Relaxed surfaces of WN20In18 (Pmn21)

Miller indices refer to the conventional cell with roughly a = 7.1 Å, b = 30.4 Å, c = 5.7 Å. A slab's termination, or an adsorbate's site, needn't be the most stable one. Unless it was free, the lattice is the bulk crystal's, which may come from another functional.

A (010) slab (36 In, 40 N and 2 W atoms), relaxed in r2SCAN with the first 48 atoms held:
78
Lattice="5.7045 0 0 0 7.1106 0 0 0 43.0649" pbc="T T F"
In 0.014 1.773 13.166
N 2.176 1.806 13.179
In 0.014 5.338 13.166
N 2.176 5.305 13.179
In 2.861 0 14.165
N 5.03 0 14.21
In 2.859 3.555 14.211
N 5.03 3.555 14.163
In 0.011 0 16.245
N 2.181 0 16.226
In 0.01 3.555 16.23
N 2.178 3.555 16.255
In 2.862 1.772 17.261
N 5.032 1.783 17.259
In 2.862 5.339 17.261
N 5.032 5.328 17.259
In 0.01 1.78 19.31
N 2.18 1.776 19.312
In 0.01 5.331 19.31
N 2.18 5.335 19.312
In 2.863 0 20.336
N 5.032 0 20.33
In 2.862 3.555 20.332
N 5.031 3.555 20.334
In 0.01 0 22.381
N 2.179 0 22.385
In 0.01 3.555 22.384
N 2.18 3.555 22.383
In 2.862 1.778 23.406
N 5.032 1.777 23.405
In 2.862 5.332 23.406
N 5.032 5.334 23.405
In 0.01 1.777 25.455
N 2.179 1.778 25.456
In 0.01 5.334 25.455
N 2.179 5.332 25.456
In 2.863 0 26.477
N 5.032 0 26.478
In 2.862 3.555 26.48
N 5.032 3.555 26.476
In 0.01 0 28.529
N 2.179 0 28.527
In 0.01 3.555 28.525
N 2.18 3.555 28.531
N 5.032 1.779 29.549
N 5.032 5.331 29.549
In 2.863 1.776 29.551
In 2.863 5.335 29.551
N 1.961 2.045 7.459
N 4.559 3.555 7.534
N 1.961 5.066 7.459
In 5.664 1.824 7.673
In 5.664 5.286 7.673
W 2.715 3.555 8.087
N 5.061 0 8.509
N 2.475 3.555 10.004
W 5.616 0 10.339
N 1.743 0 10.563
In 2.788 1.804 11.092
In 2.788 5.306 11.092
N 4.943 1.519 11.159
N 4.943 5.592 11.159
N 2.169 1.777 31.604
In 5.699 1.778 31.617
N 2.169 5.333 31.604
In 5.699 5.333 31.617
In 2.879 0 32.58
N 5.037 0 32.633
In 2.879 3.555 32.579
N 5.037 3.555 32.633
N 2.156 0 34.677
N 2.156 3.555 34.676
In 5.703 0 34.761
In 5.703 3.555 34.761
In 3.033 1.778 35.433
In 3.033 5.333 35.433
N 5.057 1.778 35.691
N 5.057 5.333 35.691

A (010) slab (36 In, 40 N and 2 W atoms), relaxed in r2SCAN:
78
Lattice="5.7045 0 0 0 7.1106 0 0 0 43.0305" pbc="T T F"
N 2.2 1.778 7.377
N 2.2 5.333 7.377
In 0.176 1.777 7.64
In 0.176 5.333 7.64
In 2.846 0 8.306
In 2.846 3.555 8.308
N 5.003 0 8.398
N 5.003 3.555 8.396
N 2.179 0 10.433
N 2.18 3.555 10.437
In 0.021 0 10.497
In 0.022 3.555 10.493
In 2.843 1.776 11.448
In 2.843 5.335 11.448
N 5.017 1.779 11.471
N 5.017 5.331 11.471
In 0.004 1.784 13.527
N 2.171 1.773 13.514
In 0.004 5.327 13.527
N 2.171 5.338 13.514
In 2.85 0 14.542
N 5.019 0 14.523
In 2.85 3.555 14.527
N 5.022 3.555 14.552
N 2.168 0 16.613
In 5.702 0 16.568
N 2.167 3.555 16.565
In 5.703 3.555 16.614
N 5.017 1.749 17.598
In 2.855 1.783 17.609
In 2.855 5.328 17.609
N 5.017 5.361 17.598
N 2.091 2.044 19.624
N 2.091 5.066 19.624
In 5.659 1.765 19.662
In 5.659 5.346 19.662
N 4.621 3.555 20.213
W 2.788 3.555 20.46
N 5.188 0 20.739
N 2.335 3.555 22.291
W 5.64 0 22.571
N 1.769 0 22.817
N 4.944 1.511 23.406
In 2.807 1.791 23.368
In 2.807 5.32 23.368
N 4.944 5.6 23.406
In 0.003 1.773 25.422
N 2.165 1.806 25.433
In 0.003 5.338 25.422
N 2.165 5.305 25.433
In 2.851 0 26.417
N 5.02 3.555 26.418
N 5.02 0 26.465
In 2.85 3.555 26.462
N 2.17 0 28.479
In 5.703 0 28.503
N 2.166 3.555 28.508
In 5.703 3.555 28.489
In 2.856 1.772 29.503
N 5.024 1.783 29.516
In 2.856 5.339 29.503
N 5.024 5.328 29.516
N 2.165 1.776 31.56
In 5.695 1.78 31.582
N 2.165 5.335 31.56
In 5.695 5.331 31.582
In 2.874 0 32.538
In 2.874 3.555 32.534
N 5.032 0 32.593
N 5.032 3.555 32.597
N 2.151 0 34.635
N 2.151 3.555 34.632
In 5.698 0 34.723
In 5.698 3.555 34.725
In 3.028 1.778 35.39
In 3.028 5.333 35.39
N 5.052 1.777 35.654
N 5.052 5.333 35.654

A (120) slab (72 In, 80 N and 4 W atoms), relaxed in r2SCAN with the first 59 atoms held:
156
Lattice="5.7045 0 0 0 33.5072 0 0 0 28.1874" pbc="T T F"
W 2.799 5.482 11.58
In 0.011 30.201 11.773
N 2.181 30.218 11.765
In 2.866 8.815 11.976
N 5.028 8.841 12
In 0.014 0.234 12.071
N 2.176 0.237 12.107
In 2.863 12.346 12.289
N 5.03 12.369 12.278
N 2.346 3.824 12.357
N 2.102 6.88 12.594
In 2.863 15.888 12.59
N 5.032 15.892 12.592
In 5.67 6.965 12.863
In 2.862 19.425 12.898
N 5.032 19.429 12.896
In 0.007 10.518 13.146
N 2.178 10.474 13.167
In 2.862 22.962 13.202
N 5.032 22.964 13.203
In 0.01 14.037 13.467
N 2.18 14.03 13.457
In 2.863 26.497 13.509
N 5.032 26.502 13.507
In 0.01 17.573 13.766
N 2.18 17.568 13.768
In 2.862 30.033 13.808
N 5.032 30.04 13.818
In 2.859 0.045 14.129
N 5.03 0.088 14.108
In 0.01 21.108 14.073
N 2.179 21.106 14.072
In 2.817 3.597 14.412
In 0.01 24.645 14.377
N 2.179 24.641 14.379
N 4.955 3.682 14.681
In 0.01 28.181 14.685
N 2.18 28.178 14.683
N 5.198 6.738 14.918
In 0.01 31.724 14.986
N 2.178 31.701 14.997
In 2.866 10.328 15.204
N 5.028 10.326 15.168
In 0.014 1.747 15.299
N 2.176 1.722 15.275
In 2.863 13.868 15.502
N 5.034 13.852 15.51
W 5.651 5.08 15.695
N 1.78 4.857 15.799
In 2.863 17.399 15.813
N 5.032 17.399 15.808
In 5.67 8.463 16.058
In 2.863 20.936 16.116
N 5.032 20.935 16.116
N 2.102 8.615 16.295
In 0.008 11.986 16.385
N 2.178 12.026 16.366
In 2.862 24.472 16.422
N 5.032 24.473 16.421
N 5.048 27.028 7.343
In 3.016 26.914 7.634
N 5.068 30.59 7.665
In 3.037 30.523 7.929
N 5.018 0.667 8.081
In 2.969 0.623 8.289
N 2.184 25.115 8.25
In 0.146 25.412 8.374
In 0.011 28.738 8.448
N 2.173 28.69 8.522
N 5.078 7.337 8.606
N 5.112 3.671 8.666
In 0.009 32.236 8.806
N 2.173 32.236 8.823
In 3.065 7.287 8.998
N 5.054 10.835 9.085
W 5.676 2.09 9.222
In 3.024 10.828 9.288
N 1.854 1.989 9.351
N 5.049 14.386 9.375
In 5.673 5.493 9.473
In 3.022 14.362 9.609
N 5.045 17.925 9.687
N 2.09 5.609 9.848
In 5.693 8.963 9.844
N 2.149 9.009 9.885
In 3.017 17.904 9.91
N 5.046 21.474 9.975
N 2.145 12.532 10.216
In 5.689 12.53 10.155
In 3.011 21.454 10.21
In 2.871 24.966 10.268
N 5.03 24.983 10.305
N 2.141 16.07 10.515
In 5.686 16.071 10.465
In 2.881 28.519 10.627
N 5.048 28.526 10.571
N 2.142 19.611 10.817
In 5.685 19.617 10.766
N 4.936 1.843 10.933
N 5.043 32.041 10.896
In 2.882 32.084 10.95
In 0.001 23.108 11.128
In 2.85 2.129 11.247
N 2.159 23.14 11.157
N 4.611 5.742 11.432
In 0.012 26.688 11.474
N 2.184 26.662 11.465
In 0.034 15.542 16.628
N 2.194 15.543 16.678
In 2.864 27.999 16.717
N 5.035 28.024 16.724
In 0.038 19.084 16.933
N 2.196 19.079 16.979
N 5.016 31.543 17.026
In 2.858 31.582 17.069
In 0.038 22.623 17.243
N 2.197 22.615 17.287
N 5.004 1.546 17.394
In 2.842 1.588 17.437
N 4.949 4.952 17.429
In 0.028 26.172 17.562
N 2.195 26.154 17.61
In 2.819 5.064 17.774
N 4.686 8.565 17.948
In 0.022 29.722 17.919
N 2.179 29.701 17.884
W 2.799 8.446 18.035
In 0.167 33.226 17.992
N 2.204 33.22 18.209
In 0.21 3.268 18.28
In 2.834 11.827 18.464
N 4.999 11.827 18.49
N 2.253 6.871 18.619
N 2.226 3.225 18.654
N 5.012 15.366 18.725
In 2.853 15.346 18.796
In 0.08 9.926 19.026
N 5.015 18.908 19.023
In 2.857 18.893 19.1
N 2.13 9.883 19.153
N 5.018 22.45 19.333
In 0.174 13.545 19.361
In 2.859 22.438 19.409
N 2.206 13.485 19.588
In 0.184 17.076 19.627
In 2.86 25.964 19.738
N 5.023 26.001 19.661
In 2.998 29.287 19.818
N 2.21 17.038 19.875
In 0.187 20.615 19.932
N 5.038 29.576 19.936
N 2.213 20.584 20.18
In 0.182 24.163 20.245
N 2.209 24.119 20.505
In 0.163 27.776 20.553
N 2.195 27.672 20.847

A (130) slab (72 In, 80 N and 4 W atoms), relaxed in r2SCAN with the first 59 atoms held:
156
Lattice="5.7045 0 0 0 37.0882 0 0 0 26.9072" pbc="T T F"
In 2.862 1.168 11.275
N 5.031 1.166 11.277
In 0.014 10.094 11.513
N 2.176 10.103 11.547
In 2.862 34.719 11.59
N 5.032 34.72 11.588
In 0.011 6.556 11.833
N 2.181 6.571 11.823
In 2.863 31.184 11.902
N 5.032 31.183 11.902
In 0.01 3.025 12.14
N 2.18 3.026 12.145
In 2.863 27.648 12.217
N 5.032 27.648 12.213
In 2.863 24.117 12.524
N 5.034 24.102 12.535
In 0.01 36.578 12.456
N 2.18 36.579 12.455
In 2.866 20.579 12.845
N 5.028 20.57 12.811
In 0.01 33.042 12.768
N 2.179 33.042 12.769
In 0.01 29.505 13.082
N 2.179 29.507 13.081
In 2.817 13.813 13.234
N 5.198 16.994 13.187
In 0.01 25.968 13.389
N 2.18 25.972 13.399
N 5.03 10.304 13.544
N 4.955 13.943 13.484
In 2.859 10.265 13.572
In 0.008 22.416 13.72
N 2.178 22.452 13.695
In 2.862 6.744 13.867
N 5.032 6.752 13.875
In 5.67 18.89 14.01
In 2.863 3.21 14.186
N 5.032 3.214 14.183
W 5.651 15.496 14.24
N 2.102 19.082 14.218
In 0.014 12.145 14.429
N 2.176 12.115 14.409
N 1.78 15.295 14.382
In 2.862 36.763 14.497
N 5.032 36.765 14.498
In 0.01 8.613 14.733
N 2.178 8.592 14.748
In 2.862 33.227 14.812
N 5.032 33.23 14.809
In 0.01 5.073 15.052
N 2.18 5.069 15.05
In 2.863 29.691 15.122
N 5.032 29.695 15.124
In 0.01 1.536 15.363
N 2.179 1.533 15.365
In 2.863 26.15 15.441
N 5.03 26.171 15.427
In 0.01 35.088 15.677
N 2.179 35.086 15.677
N 4.988 9.747 7.478
N 5.064 12.785 7.46
N 5.06 6.188 7.733
In 2.939 9.785 7.716
In 3.032 6.193 7.994
N 5.051 2.663 8.061
In 3.025 2.68 8.3
W 5.635 11.339 8.341
In 0.054 14.476 8.375
N 2.071 14.814 8.435
N 5.045 36.214 8.37
N 1.806 11.298 8.531
N 2.156 8.022 8.584
In 5.701 7.997 8.573
In 3.017 36.23 8.596
N 5.042 32.679 8.685
In 5.702 4.504 8.849
N 2.154 4.509 8.923
In 3.014 32.695 8.91
N 5.041 29.144 8.996
N 2.141 0.977 9.2
In 5.686 0.973 9.155
In 3.014 29.157 9.225
N 5.04 25.61 9.319
In 3.012 25.616 9.536
N 2.138 34.532 9.513
In 5.682 34.528 9.467
N 5.036 22.085 9.602
N 4.637 15.413 9.835
N 2.137 30.995 9.826
In 5.681 30.993 9.779
In 3.013 22.065 9.864
W 2.788 15.17 10.031
N 4.992 18.565 10.013
N 4.903 11.447 10.068
N 2.137 27.457 10.142
In 5.681 27.459 10.092
In 2.976 18.502 10.275
In 2.812 11.832 10.366
In 5.681 23.919 10.405
N 2.137 23.916 10.451
N 5.038 8.217 10.656
In 2.877 8.266 10.701
In 5.672 20.404 10.709
N 2.032 16.73 10.775
N 2.122 20.382 10.8
In 2.886 4.709 11.016
N 5.045 4.702 10.966
In 5.634 16.866 11.074
N 2.379 13.703 11.177
In 2.854 22.586 15.755
N 5.013 22.632 15.792
N 4.682 19.319 15.863
In 0.033 31.548 15.942
N 4.946 15.671 15.971
W 2.798 19.22 15.964
N 2.192 31.545 15.983
In 2.818 15.847 16.287
In 0.026 28.009 16.273
N 2.193 28.003 16.315
N 5.001 12.314 16.521
In 2.842 12.368 16.553
N 2.172 24.433 16.611
In 0.007 24.471 16.638
In 0.065 20.867 16.68
N 4.998 8.79 16.805
N 2.246 17.77 16.81
N 2.124 20.836 16.81
In 2.838 8.803 16.868
N 4.993 5.254 17.126
In 0.211 14.168 17.099
In 2.834 5.262 17.176
N 4.993 1.716 17.44
In 0.173 10.63 17.426
In 2.833 1.72 17.488
N 2.226 14.187 17.476
N 2.203 10.656 17.628
In 0.17 7.094 17.722
In 2.835 35.27 17.8
N 4.995 35.265 17.754
In 0.165 3.554 18.041
N 2.197 7.111 17.958
N 5.007 31.721 18.033
In 2.849 31.73 18.105
N 2.193 3.572 18.264
In 0.166 0.014 18.355
In 2.854 28.211 18.442
N 5.015 28.175 18.373
In 2.993 24.887 18.544
N 2.194 0.033 18.579
N 5.033 24.604 18.66
In 0.171 33.553 18.65
N 2.198 33.578 18.883
In 0.172 30.017 18.954
N 2.199 30.052 19.209
In 0.151 26.41 19.275
N 2.186 26.505 19.556

A (100) slab (72 In, 80 N and 4 W atoms), relaxed in r2SCAN with the first 58 atoms held:
156
Lattice="5.7045 0 0 0 30.3395 0 0 0 29.0179" pbc="T T F"
W 2.799 1.055 12.731
N 4.632 1.301 12.731
In 0.008 4.904 12.731
N 2.178 4.949 12.731
In 2.863 6.984 12.731
N 5.034 6.966 12.731
In 0.01 11.075 12.731
N 2.18 11.069 12.731
In 2.862 13.121 12.731
N 5.032 13.124 12.731
In 0.01 17.217 12.731
N 2.18 17.218 12.731
In 2.862 19.269 12.731
N 5.031 19.266 12.731
N 2.178 23.345 12.731
In 0.01 23.37 12.731
In 2.859 25.389 12.731
N 5.03 25.438 12.731
N 2.346 29.564 12.731
N 2.102 1.891 14.242
In 5.67 1.853 14.522
In 2.866 3.905 14.504
N 5.028 3.918 14.537
In 0.01 8.001 14.503
N 2.18 7.998 14.514
In 2.863 10.049 14.511
N 5.032 10.051 14.507
In 0.01 14.145 14.51
N 2.179 14.144 14.508
In 2.862 16.194 14.508
N 5.032 16.196 14.509
In 0.01 20.291 14.507
N 2.18 20.288 14.511
In 2.862 22.339 14.515
N 5.032 22.341 14.504
In 0.014 26.434 14.514
N 2.176 26.422 14.481
In 2.817 28.486 14.496
N 4.955 28.449 14.775
N 5.198 0.776 16.287
N 2.178 4.902 16.287
In 0.007 4.95 16.287
In 2.863 6.969 16.287
N 5.03 6.995 16.287
In 0.01 11.071 16.287
N 2.179 11.073 16.287
In 2.863 13.123 16.287
N 5.032 13.122 16.287
In 0.01 17.219 16.287
N 2.179 17.215 16.287
In 2.863 19.265 16.287
N 5.032 19.27 16.287
In 0.011 23.356 16.287
N 2.181 23.374 16.287
In 2.861 25.435 16.287
N 5.03 25.391 16.287
N 1.78 29.038 16.287
W 5.651 29.284 16.287
N 2.221 26.353 7.298
N 2.189 20.261 7.359
N 5.036 22.361 7.363
N 5.011 28.531 7.479
In 0.155 20.467 7.578
In 2.997 22.155 7.602
In 0.187 26.573 7.63
In 2.955 28.284 7.623
N 5.025 7.038 9.138
N 2.172 11.054 9.149
In 2.851 19.179 9.086
N 5.015 19.253 9.143
In 0.019 23.353 9.124
In 2.87 25.398 9.144
W 5.665 29.346 9.131
N 2.165 4.899 9.17
N 5.025 13.162 9.152
N 2.193 17.178 9.162
N 2.181 23.367 9.173
N 5.03 25.379 9.153
N 1.833 29.149 9.179
N 5.104 0.68 9.304
In 0.125 5.127 9.356
In 2.99 6.795 9.383
In 0.13 11.254 9.367
In 2.982 12.958 9.37
In 0.159 17.325 9.384
N 4.934 28.366 10.559
In 5.664 1.858 10.907
In 2.85 3.875 10.91
N 5.01 3.914 10.906
In 0.001 8.011 10.917
N 2.164 8.015 10.946
In 2.854 10.044 10.908
N 5.017 10.051 10.944
In 0.006 14.149 10.919
In 2.852 16.203 10.913
N 2.19 20.269 10.927
N 5.036 22.354 10.946
N 2.168 14.158 10.952
N 5.011 16.189 10.953
In 0.021 20.309 10.972
In 2.862 22.317 10.967
In 0.032 26.429 10.967
N 2.193 26.42 10.961
In 2.836 28.51 10.976
N 2.089 1.886 11.228
N 4.942 28.452 17.789
In 5.688 1.833 18.041
In 2.869 10.042 18.044
In 0.01 14.163 18.046
In 2.873 16.174 18.047
In 2.884 3.916 18.053
N 5.045 3.924 18.059
In 0.017 8.011 18.05
N 2.188 7.984 18.07
N 5.039 10.059 18.07
N 2.183 14.134 18.07
N 5.043 16.213 18.085
In 0.001 20.277 18.111
N 2.16 20.291 18.063
In 2.86 22.334 18.094
N 5.02 22.317 18.064
N 2.159 26.424 18.114
In 5.702 26.462 18.109
In 2.812 28.481 18.111
N 2.081 1.979 18.458
In 3.009 19.155 19.635
In 0.138 23.534 19.629
In 2.978 25.208 19.662
N 2.252 29.663 19.711
N 4.684 1.193 19.838
N 2.176 11.067 19.84
N 5.028 13.119 19.835
N 5.019 25.432 19.847
W 2.812 0.997 19.886
In 0.017 4.948 19.877
N 2.178 4.968 19.868
In 2.87 6.996 19.899
N 5.034 6.981 19.854
In 0.014 11.09 19.879
In 2.867 13.1 19.876
N 2.162 17.226 19.877
In 5.702 17.296 19.933
N 5.044 19.297 19.856
N 2.174 23.295 19.876
In 0.102 2.058 21.393
In 3.039 3.771 21.389
In 0.147 8.189 21.432
In 2.998 9.89 21.432
In 0.144 14.321 21.408
In 3.006 15.993 21.429
N 2.158 1.811 21.538
N 5.04 10.092 21.647
N 2.181 14.098 21.636
N 5.073 3.989 21.721
N 2.188 7.987 21.665
N 5.038 16.213 21.658
